Relaxed structures: Ag3Sn with Fe on 4 of 18 Ag sites and Zn on 1 of 6 Sn sites

The cell and atoms relaxed within their starting symmetry. The learned potential PET-MAD chose the sites of any additives.

The crystal (Ag14Fe4Sn5Zn), relaxed in r2SCAN:
24
Lattice="6.8229 0.0079 -0.0088 3.143 6.856 -0.0827 0.5428 1.4571 8.9985" pbc="T T T"
Ag 4.396 4.903 0.221
Ag 2.113 3.09 0.497
Zn 6.179 2.839 0.942
Ag 4.047 1.015 1.212
Ag 1.232 0.655 1.704
Sn 9.043 5.67 2.075
Ag 6.176 5.367 2.479
Ag 4.048 3.511 2.693
Ag 8.036 3.222 3.218
Ag 5.874 1.416 3.39
Sn 3.008 0.993 4.085
Fe 3.843 6.246 4.317
Fe 8.207 5.942 4.746
Sn 5.922 3.86 4.991
Ag 3.033 3.617 5.391
Fe 0.707 1.566 5.633
Fe 5.079 1.283 6.094
Ag 5.947 6.337 6.445
Sn 3.059 6.099 6.922
Ag 7.709 4.176 7.224
Ag 4.933 3.863 7.737
Sn 2.775 1.989 7.857
Ag 6.748 1.775 8.447
Ag 7.704 6.704 8.732
